Relaxed structures from a DFT study of F on S's site in free-standing monolayer 1T-PtS2

They can include metastable forms and reference structures, such as a clean host or a free molecule. Learned potentials proposed many of the starting structures, and made any amorphous part.

A slab (FPt25S49, charge -2, net moment 1 μB), relaxed in r2SCAN+rVV10:
75
Lattice="17.6178 0 0 -8.8089 15.2574 0 0 0 18" pbc="T T F"
S 3.867 4.253 7.5
S 13.968 4.115 7.722
S 1.757 7.109 7.725
S 5.324 7.153 7.735
S 5.245 1.005 7.783
S 8.801 1.024 7.79
S 12.339 1.009 7.82
S -0.019 3.991 7.829
S 7.089 4.072 7.756
S 10.555 4.069 7.795
S -1.787 7.106 7.76
S 8.825 7.133 7.785
S 12.311 7.131 7.79
S -3.549 10.17 7.788
S -0.018 10.166 7.751
S 3.531 10.172 7.769
S 7.06 10.177 7.795
S 10.56 10.181 7.815
S -5.316 13.218 7.831
S -1.787 13.216 7.774
S 1.752 13.218 7.775
S 5.282 13.217 7.829
S 1.661 0.996 7.923
S 15.875 0.975 7.907
S 8.804 13.269 7.878
Pt 3.541 6.099 8.939
Pt 7.025 -0.001 9.019
Pt 1.723 3.037 9.023
Pt 8.806 3.045 9.048
Pt 12.324 3.046 9.048
Pt 15.841 3.036 9.039
Pt 5.286 3.066 8.971
Pt 0 6.077 8.983
Pt 7.05 6.104 9.002
Pt 10.567 6.099 9.042
Pt 14.087 6.087 9.019
Pt -1.77 9.14 9.007
Pt 1.753 9.138 8.985
Pt 5.283 9.157 9.024
Pt -3.536 12.204 9.042
Pt -0.015 12.197 9.01
Pt 3.505 12.195 9.037
Pt 1.748 15.249 9.037
Pt 3.493 0.01 9.071
Pt 8.805 9.154 9.052
Pt 12.326 9.153 9.051
Pt 7.029 12.194 9.078
Pt 10.561 12.205 9.089
Pt 5.269 15.244 9.097
Pt 8.767 15.184 9.17
S 3.499 2.099 10.213
S -1.756 5.066 10.237
S 1.794 5.06 10.161
S 5.278 5.09 10.204
S 0.001 8.128 10.23
S 3.499 8.122 10.242
S 7.018 2.018 10.281
S 10.575 2.004 10.313
S 14.09 2.042 10.305
S 8.796 5.08 10.276
S 12.329 5.08 10.284
S -3.514 8.126 10.274
S 7.031 8.128 10.269
S 10.568 8.131 10.298
S -5.277 11.182 10.311
S -1.762 11.175 10.262
S 1.737 11.167 10.253
S 5.25 11.184 10.306
S 8.792 11.175 10.324
S -3.518 14.239 10.284
S -0.021 14.227 10.263
S 3.476 14.216 10.305
S -7.03 14.22 10.372
S 6.974 14.184 10.385
F -0.186 1.444 10.5

A slab (FPt25S49, charge +1), relaxed in HSE06:
75
Lattice="17.6268 0 0 -8.8134 15.2653 0 0 0 18" pbc="T T F"
S 1.774 1.019 7.748
S 15.853 1.019 7.748
S 0 4.091 7.748
S 5.288 1.021 7.79
S 8.813 1.02 7.797
S 12.339 1.022 7.79
S 3.467 4.045 7.834
S 14.16 4.045 7.834
S 7.04 4.072 7.794
S 10.587 4.072 7.794
S -1.759 7.133 7.79
S 1.759 7.133 7.79
S 5.276 7.125 7.793
S 8.813 7.132 7.789
S 12.35 7.125 7.793
S -3.521 10.187 7.797
S 0 10.186 7.809
S 3.521 10.187 7.797
S 7.05 10.198 7.793
S 10.577 10.198 7.793
S -5.285 13.24 7.79
S -1.761 13.237 7.809
S 1.761 13.237 7.809
S 5.285 13.24 7.79
S 8.813 13.306 7.834
Pt 0 0.016 8.974
Pt 3.523 0.009 9.007
Pt 7.049 0.009 9.024
Pt 10.578 0.009 9.024
Pt 14.104 0.009 9.007
Pt -1.756 3.057 8.974
Pt 1.756 3.057 8.974
Pt 5.276 3.06 9.015
Pt 8.813 3.06 9.015
Pt 12.35 3.06 9.015
Pt -3.519 6.104 9.015
Pt 0 6.111 9.007
Pt 3.519 6.104 9.015
Pt 7.048 6.113 9.014
Pt 10.578 6.113 9.014
Pt -5.288 9.167 9.015
Pt -1.763 9.165 9.024
Pt 1.763 9.165 9.024
Pt 5.288 9.167 9.015
Pt 8.813 9.17 9.014
Pt -7.056 12.231 9.015
Pt -3.527 12.221 9.024
Pt 0 12.22 9.033
Pt 3.527 12.221 9.024
Pt 7.056 12.231 9.015
F 0 2.043 9.974
S 3.487 2.043 10.231
S 14.14 2.043 10.231
S 7.04 2.056 10.233
S 10.587 2.056 10.233
S -1.743 5.063 10.231
S 1.743 5.063 10.231
S 5.287 5.095 10.246
S 8.813 5.1 10.235
S 12.34 5.095 10.246
S -3.532 8.134 10.233
S 0 8.138 10.247
S 3.532 8.134 10.233
S 7.054 8.148 10.235
S 10.573 8.148 10.235
S -5.305 11.205 10.233
S 5.305 11.205 10.232
S 8.813 11.204 10.245
S -7.07 14.289 10.232
S -3.535 14.261 10.247
S 3.535 14.261 10.247
S 7.07 14.289 10.231
S -1.769 11.199 10.252
S 1.769 11.199 10.252
S 0 14.262 10.252

A slab (FPt25S49, net moment 1 μB), relaxed in HSE06:
75
Lattice="17.6268 0 0 -8.8134 15.2653 0 0 0 18" pbc="T T F"
S 3.66 4.141 7.695
S 5.278 1.006 7.804
S 8.815 1.012 7.812
S 12.333 1.008 7.827
S 15.818 0.983 7.814
S 7.093 4.078 7.787
S 10.604 4.073 7.825
S -1.765 7.104 7.845
S 1.754 7.109 7.804
S 5.322 7.146 7.787
S 8.851 7.138 7.823
S -3.524 10.17 7.847
S -0.01 10.163 7.828
S 3.528 10.169 7.812
S 7.073 10.188 7.825
S -5.299 13.227 7.845
S -1.773 13.217 7.828
S 1.755 13.218 7.824
S 5.283 13.219 7.827
S 1.716 1.013 7.85
S -0.021 4.021 7.85
S 14.175 4.033 7.895
S 12.369 7.115 7.857
S 10.59 10.196 7.857
S 8.824 13.302 7.895
Pt 3.512 0.012 9.047
Pt 1.8 3.067 8.978
Pt 5.307 3.065 8.993
Pt 8.825 3.05 9.035
Pt 0.011 6.077 9.047
Pt 3.552 6.106 8.993
Pt 7.072 6.111 9.019
Pt 1.764 9.143 9.035
Pt 5.298 9.16 9.035
Pt -0.006 12.201 9.049
Pt 3.518 12.198 9.047
Pt -1.769 15.264 9.035
Pt 1.753 15.255 9.047
Pt 17.579 -0.001 9.068
Pt 12.349 3.04 9.06
Pt 15.846 3.001 9.068
Pt -3.506 6.082 9.085
Pt 10.593 6.103 9.063
Pt -1.759 9.145 9.064
Pt -5.279 9.157 9.078
Pt 8.826 9.165 9.063
Pt -7.055 12.23 9.085
Pt -3.53 12.211 9.064
Pt 7.051 12.217 9.061
Pt 5.263 15.243 9.063
F -0.346 1.83 10.17
S 7.051 2.038 10.248
S 3.532 2.074 10.216
S 1.806 5.064 10.216
S 5.308 5.092 10.221
S 3.535 8.129 10.248
S 10.579 2.028 10.267
S 14.086 1.998 10.305
S -1.729 5.036 10.298
S 8.819 5.084 10.261
S 12.343 5.069 10.302
S -3.518 8.123 10.294
S 0.015 8.122 10.271
S 7.056 8.137 10.261
S 10.579 8.136 10.294
S -5.294 11.199 10.294
S -1.763 11.187 10.283
S 1.76 11.177 10.267
S 5.29 11.19 10.267
S 8.805 11.197 10.302
S -0.01 14.243 10.267
S 3.501 14.226 10.285
S 7.016 14.242 10.305
S -7.073 14.292 10.298
S -3.528 14.259 10.27

A slab (FPt25S49, net moment 1 μB), relaxed in HSE06:
75
Lattice="17.6268 0 0 -8.8134 15.2653 0 0 0 18" pbc="T T F"
S 13.966 4.149 7.695
S 1.809 0.991 7.813
S 5.294 1.015 7.827
S 8.812 1.02 7.813
S 12.349 1.014 7.805
S 15.91 1.02 7.849
S 0.021 4.029 7.849
S 7.023 4.081 7.826
S 10.533 4.086 7.789
S -1.755 7.117 7.805
S 1.765 7.112 7.844
S 8.777 7.145 7.824
S 12.304 7.153 7.789
S -3.528 10.177 7.813
S 0.009 10.171 7.828
S 3.525 10.177 7.846
S 10.554 10.196 7.826
S -5.283 13.226 7.827
S -1.755 13.226 7.824
S 1.773 13.225 7.828
S 5.299 13.234 7.844
S 3.452 4.04 7.895
S 5.258 7.122 7.857
S 7.037 10.203 7.857
S 8.803 13.309 7.894
Pt 10.583 0.006 9.036
Pt 14.115 0.02 9.047
Pt 8.801 3.057 9.037
Pt 12.32 3.073 8.995
Pt 15.828 3.074 8.978
Pt -0.01 6.085 9.047
Pt 10.555 6.119 9.021
Pt 14.075 6.113 8.995
Pt -1.764 9.151 9.035
Pt 12.329 9.167 9.037
Pt -3.518 12.206 9.047
Pt 0.006 12.209 9.049
Pt -1.753 15.262 9.047
Pt 0.047 0.007 9.067
Pt 1.781 3.009 9.067
Pt 5.277 3.048 9.061
Pt 3.506 6.09 9.084
Pt 7.034 6.11 9.063
Pt 1.759 9.152 9.063
Pt 5.279 9.164 9.077
Pt 8.802 9.172 9.063
Pt -7.051 12.224 9.06
Pt 3.53 12.219 9.063
Pt 7.055 12.237 9.084
Pt -5.263 15.251 9.063
F 0.343 1.837 10.168
S 10.576 2.045 10.249
S 14.096 2.081 10.216
S -1.805 5.071 10.216
S 12.32 5.1 10.223
S -3.534 8.137 10.249
S 3.54 2.005 10.305
S 7.047 2.035 10.268
S 1.729 5.043 10.297
S 5.283 5.076 10.302
S 8.808 5.092 10.263
S -0.015 8.129 10.27
S 3.518 8.131 10.293
S 7.047 8.144 10.294
S 10.571 8.145 10.263
S -5.29 11.198 10.268
S -1.76 11.184 10.267
S 1.763 11.195 10.282
S 5.294 11.206 10.293
S 8.822 11.205 10.302
S -7.017 14.25 10.305
S -3.501 14.234 10.285
S 0.01 14.25 10.268
S 3.529 14.267 10.27
S 7.073 14.299 10.297

A slab (FPt25S49, charge -1), relaxed in HSE06:
75
Lattice="17.6268 0 0 -8.8134 15.2653 0 0 0 18" pbc="T T F"
S 3.912 4.286 7.567
S 7.132 4.085 7.844
S 5.349 7.175 7.844
S 5.268 1.002 7.858
S 8.816 1.016 7.888
S 12.329 1.006 7.929
S 15.798 0.971 7.939
S 10.612 4.079 7.919
S -1.782 7.096 7.933
S 1.746 7.102 7.858
S 8.872 7.149 7.91
S -3.535 10.163 7.935
S -0.022 10.156 7.893
S 3.533 10.168 7.887
S 7.083 10.192 7.918
S -5.314 13.215 7.933
S -1.785 13.209 7.893
S 1.749 13.214 7.896
S 5.28 13.215 7.928
S 1.669 1.006 7.964
S -0.05 3.983 7.964
S 14.172 4.029 8.004
S 12.371 7.114 7.961
S 10.591 10.197 7.961
S 8.819 13.301 8.003
Pt 5.321 3.078 9.016
Pt 3.57 6.11 9.015
Pt 3.499 0.023 9.116
Pt 7.034 -0.001 9.095
Pt 1.757 3.042 9.056
Pt 8.829 3.049 9.119
Pt 0.014 6.06 9.115
Pt 7.08 6.115 9.08
Pt -1.762 9.138 9.144
Pt 1.761 9.134 9.094
Pt 5.3 9.163 9.118
Pt -3.536 12.212 9.144
Pt -0.015 12.195 9.116
Pt 3.508 12.191 9.13
Pt 1.742 15.248 9.131
Pt 12.343 3.033 9.168
Pt 15.825 2.986 9.192
Pt -3.505 6.076 9.19
Pt 10.596 6.102 9.162
Pt -5.279 9.156 9.179
Pt 8.827 9.166 9.162
Pt -7.06 12.232 9.19
Pt 7.043 12.214 9.167
Pt 5.245 15.232 9.177
Pt 8.742 15.253 9.192
S 3.534 2.111 10.223
S 1.84 5.046 10.222
S 5.306 5.091 10.241
F -0.469 1.757 10.344
S 7.047 2.026 10.32
S 8.812 5.08 10.343
S 0.022 8.115 10.334
S 3.522 8.131 10.319
S 7.049 8.132 10.342
S 1.746 11.167 10.336
S -0.025 14.234 10.337
S -3.53 14.267 10.335
S 10.575 2.008 10.37
S 14.053 1.977 10.433
S -1.721 5.034 10.395
S 12.34 5.062 10.409
S -3.513 8.125 10.392
S 10.579 8.135 10.398
S -5.29 11.202 10.391
S -1.763 11.186 10.358
S 5.271 11.196 10.369
S 8.798 11.197 10.408
S 3.474 14.21 10.381
S 6.983 14.222 10.432
S -7.07 14.299 10.395

A slab (FPt25S49, charge -1), relaxed in HSE06:
75
Lattice="17.6268 0 0 -8.8134 15.2653 0 0 0 18" pbc="T T F"
S 8.813 12.786 7.569
S 7.03 10.1 7.846
S 10.597 10.1 7.846
S 5.281 1.048 7.932
S 8.813 1.033 7.935
S 12.346 1.048 7.933
S 0 4.152 7.937
S -1.765 7.139 7.928
S 1.765 7.139 7.928
S 5.285 7.09 7.918
S 8.813 7.061 7.911
S 12.342 7.09 7.918
S -3.53 10.176 7.889
S 0 10.198 7.897
S 3.53 10.176 7.889
S -5.292 13.254 7.86
S -1.763 13.26 7.894
S 1.763 13.26 7.894
S 5.292 13.254 7.86
S 1.718 1.104 7.965
S 15.908 1.104 7.965
S 3.461 4.031 8.001
S 7.034 4.049 7.96
S 10.593 4.049 7.96
S 14.166 4.031 8.002
Pt 7.063 12.172 9.019
Pt 10.564 12.172 9.019
Pt 0 0.01 9.058
Pt 3.486 0.011 9.116
Pt 7.039 0.01 9.144
Pt 10.588 0.01 9.144
Pt 14.141 0.011 9.116
Pt 5.284 9.148 9.12
Pt 8.813 9.131 9.082
Pt 12.343 9.148 9.12
Pt -1.765 9.186 9.131
Pt 1.765 9.186 9.131
Pt -3.539 12.227 9.096
Pt 0 12.234 9.117
Pt 3.539 12.227 9.096
Pt 8.813 3.047 9.178
Pt -1.731 3.122 9.19
Pt 1.731 3.122 9.19
Pt 5.259 3.051 9.189
Pt 12.367 3.051 9.189
Pt -3.513 6.113 9.166
Pt 3.513 6.113 9.166
Pt 7.044 6.091 9.162
Pt 10.583 6.092 9.162
Pt 0 6.16 9.176
S 8.813 11.178 10.244
S -7.118 14.203 10.224
S 7.118 14.203 10.224
F 0.001 2.583 10.343
S 7.051 8.147 10.344
S 10.576 8.147 10.344
S -5.288 11.203 10.322
S -1.771 11.223 10.337
S 1.771 11.223 10.337
S 5.288 11.203 10.322
S -3.551 14.243 10.336
S 3.551 14.243 10.336
S 3.465 2.027 10.394
S 7.036 2.034 10.391
S 10.59 2.034 10.391
S 14.163 2.027 10.394
S 5.271 5.101 10.408
S 8.813 5.089 10.398
S 12.356 5.101 10.408
S -1.744 5.16 10.431
S 1.744 5.16 10.43
S -3.509 8.156 10.37
S 0 8.204 10.381
S 3.509 8.156 10.37
S 0 14.253 10.358

A slab (FPt25S49, charge -2, net moment 1 μB), relaxed in HSE06:
75
Lattice="17.6268 0 0 -8.8134 15.2653 0 0 0 18" pbc="T T F"
S 3.946 4.299 7.451
S 13.979 4.122 7.726
S 1.768 7.12 7.712
S 5.346 7.171 7.727
S -0.012 10.176 7.738
S 5.256 1.011 7.779
S 8.816 1.032 7.785
S 12.357 1.015 7.826
S -0.02 3.995 7.836
S 7.113 4.081 7.752
S 10.571 4.077 7.798
S -1.785 7.116 7.754
S 8.845 7.147 7.78
S 12.324 7.14 7.789
S -3.545 10.18 7.782
S 3.545 10.184 7.76
S 7.075 10.19 7.794
S 10.574 10.193 7.815
S -5.313 13.229 7.833
S -1.782 13.227 7.765
S 1.763 13.231 7.768
S 5.295 13.232 7.834
S 15.898 0.97 7.938
S 8.815 13.283 7.89
S 1.656 0.986 7.951
Pt 5.311 3.08 8.933
Pt 3.566 6.117 8.896
Pt 7.038 0.004 8.991
Pt 1.718 3.034 9.019
Pt 15.847 3.045 9.032
Pt 8.819 3.053 9.027
Pt 12.333 3.053 9.032
Pt 0.011 6.085 8.954
Pt 7.069 6.116 8.973
Pt 10.581 6.11 9.022
Pt 14.098 6.101 8.997
Pt 1.762 9.149 8.952
Pt -5.285 9.163 9.028
Pt -1.762 9.152 8.978
Pt 5.295 9.166 8.998
Pt 8.82 9.165 9.031
Pt -3.528 12.215 9.017
Pt -0.007 12.208 8.979
Pt 3.514 12.206 9.013
Pt 1.756 15.261 9.014
Pt 3.505 0.016 9.056
Pt -7.051 12.215 9.073
Pt 7.039 12.204 9.062
Pt 5.277 15.253 9.092
Pt 8.778 15.186 9.196
S 1.816 5.076 10.099
S 5.293 5.103 10.146
S 7.038 2.018 10.238
S 3.523 2.114 10.159
S -1.752 5.087 10.194
S 8.809 5.091 10.235
S 12.341 5.091 10.246
S -3.506 8.141 10.23
S 0.012 8.142 10.178
S 3.507 8.141 10.195
S 7.044 8.138 10.226
S -1.752 11.186 10.213
S 1.743 11.177 10.203
S -3.503 14.25 10.24
S -0.013 14.237 10.214
S 10.583 2.006 10.273
S 14.088 2.047 10.277
S 10.583 8.142 10.257
S -5.27 11.191 10.267
S 5.259 11.192 10.261
S 8.804 11.183 10.287
S -7.013 14.218 10.345
S 3.477 14.223 10.267
S 6.971 14.177 10.364
F -0.166 1.387 10.549

A slab (FPt25S49, charge -2, net moment 1 μB), relaxed in HSE06:
75
Lattice="17.6268 0 0 -8.8134 15.2653 0 0 0 18" pbc="T T F"
S 13.688 4.295 7.456
S 3.656 4.121 7.72
S -1.764 7.116 7.713
S 12.287 7.168 7.73
S 0.016 10.173 7.739
S 5.275 1.011 7.822
S 8.817 1.028 7.784
S 12.376 1.007 7.78
S 0.023 3.993 7.833
S 7.062 4.074 7.795
S 10.52 4.077 7.753
S 1.79 7.113 7.752
S 5.309 7.137 7.787
S 8.789 7.143 7.78
S -3.539 10.18 7.761
S 3.55 10.177 7.781
S 7.058 10.189 7.814
S 10.557 10.186 7.794
S -5.29 13.228 7.832
S -1.758 13.228 7.768
S 1.786 13.224 7.765
S 5.318 13.225 7.832
S 1.733 0.966 7.935
S 8.817 13.279 7.889
S 15.974 0.983 7.95
Pt 12.322 3.076 8.936
Pt 14.067 6.114 8.899
Pt 10.593 0 8.992
Pt -1.715 3.032 9.016
Pt 1.783 3.042 9.027
Pt 5.298 3.05 9.028
Pt 8.813 3.049 9.026
Pt -0.006 6.082 8.953
Pt 3.535 6.098 8.993
Pt 7.051 6.106 9.02
Pt 10.564 6.112 8.974
Pt -1.757 9.146 8.953
Pt 1.767 9.148 8.978
Pt -5.29 9.162 9
Pt 5.291 9.159 9.026
Pt 8.813 9.161 9.031
Pt -3.51 12.202 9.012
Pt 0.012 12.204 8.979
Pt 3.533 12.211 9.017
Pt -1.751 15.258 9.012
Pt 14.127 0.011 9.056
Pt -7.035 12.201 9.061
Pt 7.056 12.211 9.072
Pt -5.273 15.25 9.088
Pt 8.852 15.182 9.194
S -1.809 5.073 10.1
S 12.339 5.098 10.149
S 10.593 2.015 10.239
S 14.11 2.109 10.161
S 1.758 5.084 10.19
S 5.29 5.087 10.242
S 8.822 5.086 10.235
S -3.502 8.138 10.196
S -0.006 8.138 10.178
S 3.511 8.137 10.228
S 10.588 8.134 10.227
S -1.738 11.174 10.204
S 1.757 11.183 10.213
S 0.017 14.233 10.214
S 3.508 14.246 10.241
S 3.542 2.045 10.271
S 7.048 2.003 10.271
S 7.049 8.138 10.256
S -5.254 11.19 10.262
S 5.275 11.187 10.267
S 8.827 11.179 10.287
S -3.473 14.22 10.265
S 7.018 14.213 10.345
S -6.967 14.175 10.361
F 0.168 1.385 10.544

A slab (FPt25S49, charge +1), relaxed in rev-vdW-DF2:
75
Lattice="17.756 0 0 -8.878 15.3771 0 0 0 18" pbc="T T F"
S 1.783 1.02 7.731
S 15.972 1.022 7.734
S -0.001 4.109 7.733
S 5.324 1.022 7.766
S 8.878 1.022 7.773
S 12.432 1.023 7.769
S 3.495 4.068 7.816
S 7.091 4.094 7.774
S 10.665 4.095 7.774
S 14.26 4.068 7.82
S -1.772 7.175 7.767
S 1.772 7.175 7.767
S 5.317 7.169 7.773
S 8.878 7.176 7.77
S 12.44 7.169 7.774
S -3.548 10.253 7.773
S 0 10.252 7.782
S 3.548 10.253 7.773
S 7.103 10.264 7.774
S 10.653 10.264 7.773
S -5.326 13.33 7.767
S -1.775 13.326 7.781
S 1.775 13.327 7.782
S 5.326 13.331 7.768
S 8.878 13.391 7.817
Pt 0.001 0.009 8.973
Pt 3.548 0.002 9.006
Pt 7.1 0.001 9.019
Pt 10.655 0.002 9.02
Pt 14.208 0.002 9.009
Pt -1.769 3.072 8.976
Pt 1.767 3.071 8.973
Pt 5.312 3.075 9.014
Pt 8.878 3.074 9.015
Pt 12.442 3.076 9.016
Pt -3.544 6.139 9.015
Pt 0 6.148 9.007
Pt 3.544 6.139 9.014
Pt 7.1 6.149 9.015
Pt 10.656 6.149 9.015
Pt -5.326 9.227 9.015
Pt -1.776 9.224 9.019
Pt 1.776 9.224 9.019
Pt 5.326 9.227 9.015
Pt 8.878 9.229 9.015
Pt -7.109 12.313 9.014
Pt -3.554 12.303 9.019
Pt 0 12.302 9.026
Pt 3.554 12.303 9.02
Pt 7.109 12.314 9.015
F 0.002 2.051 10.011
S 3.511 2.047 10.253
S 14.244 2.047 10.256
S 7.091 2.061 10.251
S 10.664 2.061 10.253
S -1.753 5.094 10.256
S 1.754 5.093 10.253
S 5.325 5.124 10.268
S 8.878 5.129 10.257
S 12.431 5.125 10.269
S -3.555 8.187 10.251
S 0 8.192 10.263
S 3.555 8.186 10.251
S 7.105 8.2 10.257
S 10.651 8.2 10.257
S -5.341 11.28 10.251
S -1.781 11.274 10.266
S 1.781 11.273 10.266
S 5.342 11.28 10.251
S 8.878 11.279 10.268
S -7.119 14.387 10.253
S -3.56 14.357 10.263
S -0.001 14.358 10.266
S 3.559 14.356 10.265
S 7.12 14.388 10.255

A slab (FPt25S49, net moment 1 μB), relaxed in rev-vdW-DF2:
75
Lattice="17.756 0 0 -8.878 15.3771 0 0 0 18" pbc="T T F"
S 8.878 13.236 7.7
S 5.317 1.037 7.798
S 8.878 1.031 7.801
S 12.439 1.037 7.799
S 1.749 1.058 7.802
S 16.007 1.058 7.802
S 0 4.145 7.776
S 3.5 4.067 7.842
S 7.091 4.089 7.81
S 10.665 4.089 7.811
S 14.256 4.067 7.842
S -1.776 7.185 7.788
S 1.776 7.185 7.788
S 5.323 7.162 7.788
S 8.878 7.152 7.788
S 12.432 7.162 7.788
S 7.096 10.225 7.76
S 10.66 10.224 7.759
S -3.553 10.256 7.777
S 0 10.264 7.786
S 3.553 10.256 7.778
S -5.329 13.344 7.768
S -1.777 13.341 7.787
S 1.777 13.341 7.788
S 5.329 13.344 7.77
Pt 3.532 0.01 9.026
Pt 7.096 0.007 9.039
Pt 10.66 0.007 9.04
Pt 14.224 0.01 9.027
Pt -1.756 3.109 9.03
Pt 1.756 3.109 9.029
Pt -3.541 6.147 9.039
Pt 3.541 6.147 9.039
Pt 7.097 6.144 9.043
Pt 10.658 6.144 9.043
Pt 0 6.176 9.04
Pt -5.325 9.223 9.023
Pt -1.777 9.239 9.029
Pt 1.777 9.239 9.029
Pt 5.325 9.223 9.023
Pt 8.878 9.217 9.012
Pt -3.559 12.311 9.019
Pt 0 12.313 9.03
Pt 3.559 12.311 9.02
Pt 7.111 12.297 8.99
Pt 10.645 12.297 8.989
Pt 8.878 15.346 8.965
Pt 5.305 3.075 9.055
Pt 8.878 3.074 9.052
Pt 12.451 3.076 9.056
F 0 2.36 10.138
S 8.878 11.27 10.239
S -7.134 14.349 10.235
S 7.134 14.349 10.235
S 3.501 2.05 10.291
S 7.091 2.056 10.288
S 10.665 2.056 10.288
S 14.255 2.05 10.292
S -1.756 5.145 10.3
S 1.755 5.145 10.3
S 5.316 5.132 10.297
S 8.878 5.129 10.292
S 12.44 5.132 10.298
S -3.55 8.204 10.271
S 0 8.227 10.284
S 3.55 8.204 10.271
S 7.103 8.203 10.269
S 10.653 8.203 10.269
S -5.338 11.283 10.253
S -1.782 11.289 10.269
S 1.782 11.289 10.27
S 5.338 11.283 10.254
S -3.566 14.355 10.271
S 0 14.359 10.28
S 3.566 14.355 10.272

A slab (FPt25S49, charge -1), relaxed in r2SCAN+rVV10:
75
Lattice="17.6178 0 0 -8.8089 15.2574 0 0 0 18" pbc="T T F"
S 3.624 4.119 7.689
S 13.993 4.119 7.689
S -1.766 7.111 7.747
S 1.766 7.111 7.747
S 1.727 1.001 7.829
S 5.271 1.013 7.775
S 8.809 1.022 7.769
S 12.347 1.013 7.775
S 15.89 1.001 7.829
S 0 4.017 7.797
S 7.067 4.073 7.764
S 10.551 4.073 7.764
S 5.303 7.134 7.759
S 8.809 7.129 7.773
S 12.314 7.134 7.759
S -3.533 10.171 7.764
S 0 10.168 7.752
S 3.533 10.171 7.764
S 7.055 10.178 7.781
S 10.563 10.178 7.781
S -5.294 13.221 7.789
S -1.767 13.221 7.763
S 1.767 13.221 7.763
S 5.294 13.221 7.789
S 8.809 13.268 7.827
Pt 3.518 0 9.038
Pt 7.044 -0.001 9.01
Pt 10.574 -0.001 9.01
Pt 14.1 0 9.038
Pt 8.809 3.048 9.023
Pt 1.772 3.054 8.985
Pt 5.282 3.054 9.002
Pt 12.336 3.054 9.002
Pt 15.846 3.054 8.985
Pt 0 6.086 8.989
Pt 3.527 6.094 8.989
Pt 7.049 6.103 9.013
Pt 10.569 6.103 9.013
Pt 14.09 6.094 8.989
Pt -1.761 9.146 8.996
Pt 1.761 9.146 8.996
Pt -5.286 9.156 9.019
Pt 5.286 9.156 9.019
Pt 8.809 9.157 9.029
Pt -7.047 12.208 9.041
Pt -3.523 12.203 9.017
Pt 0 12.201 9.002
Pt 3.523 12.203 9.017
Pt 7.047 12.208 9.041
Pt 8.809 15.214 9.07
S 3.513 2.052 10.249
S 14.104 2.052 10.249
S -1.764 5.067 10.219
S 1.765 5.067 10.219
S 5.283 5.085 10.245
S 12.335 5.085 10.245
S -3.515 8.129 10.248
S 0 8.132 10.235
S 3.515 8.129 10.248
S -1.756 11.18 10.248
S 1.756 11.18 10.248
S 0 14.235 10.25
F 0 1.598 10.291
S 7.04 2.025 10.265
S 10.578 2.025 10.265
S 8.809 5.084 10.263
S 7.044 8.135 10.267
S 10.574 8.135 10.267
S -5.276 11.186 10.272
S 5.276 11.186 10.272
S 8.809 11.186 10.286
S -7.026 14.229 10.311
S -3.511 14.235 10.267
S 3.511 14.235 10.267
S 7.026 14.229 10.311

A slab (FPt25S49, charge -1), relaxed in rev-vdW-DF2:
75
Lattice="17.756 0 0 -8.878 15.3771 0 0 0 18" pbc="T T F"
S 3.59 4.121 7.724
S 14.166 4.121 7.724
S 1.762 1.024 7.789
S 5.319 1.019 7.763
S 8.878 1.026 7.76
S 12.437 1.019 7.763
S 15.993 1.024 7.789
S 0 4.054 7.798
S 7.124 4.106 7.754
S 10.632 4.106 7.754
S -1.772 7.161 7.762
S 1.772 7.161 7.762
S 5.341 7.188 7.759
S 8.878 7.18 7.773
S 12.415 7.188 7.759
S -3.556 10.244 7.765
S 0 10.241 7.759
S 3.556 10.244 7.765
S 7.104 10.244 7.772
S 10.652 10.244 7.772
S -5.333 13.323 7.773
S -1.778 13.321 7.759
S 1.778 13.321 7.759
S 5.333 13.323 7.773
S 8.878 13.345 7.788
Pt 3.548 -0.001 9.016
Pt 14.208 -0.001 9.016
Pt 1.808 3.081 8.978
Pt 5.316 3.072 8.999
Pt 8.878 3.071 9.012
Pt 12.44 3.072 8.999
Pt 15.948 3.081 8.978
Pt 0 6.128 9.008
Pt 3.547 6.135 9.001
Pt 7.101 6.147 9.012
Pt 10.656 6.147 9.012
Pt 14.209 6.135 9.001
Pt -5.327 9.225 9.019
Pt -1.775 9.214 9.004
Pt 1.775 9.214 9.004
Pt 5.327 9.225 9.019
Pt 8.878 9.229 9.024
Pt -7.107 12.31 9.023
Pt -3.552 12.297 9.009
Pt 0 12.295 9.002
Pt 3.552 12.297 9.009
Pt 7.107 12.31 9.023
Pt -1.778 15.374 9.003
Pt 1.778 15.374 9.003
Pt 8.878 15.35 9.004
F 0 1.887 10.068
S 7.099 2.043 10.25
S -1.772 5.099 10.247
S 1.773 5.099 10.247
S 5.322 5.116 10.244
S 12.434 5.116 10.244
S 0 8.193 10.247
S -1.773 11.269 10.248
S 1.773 11.269 10.248
S 0 14.346 10.245
S 3.544 2.047 10.255
S 10.657 2.043 10.25
S 14.212 2.047 10.256
S 8.878 5.12 10.257
S -3.548 8.192 10.252
S 3.548 8.192 10.252
S 7.1 8.198 10.263
S 10.656 8.198 10.263
S -5.323 11.276 10.262
S 5.323 11.276 10.262
S 8.878 11.282 10.27
S -3.544 14.346 10.255
S 3.544 14.346 10.255
S -7.1 14.365 10.276
S 7.1 14.366 10.276
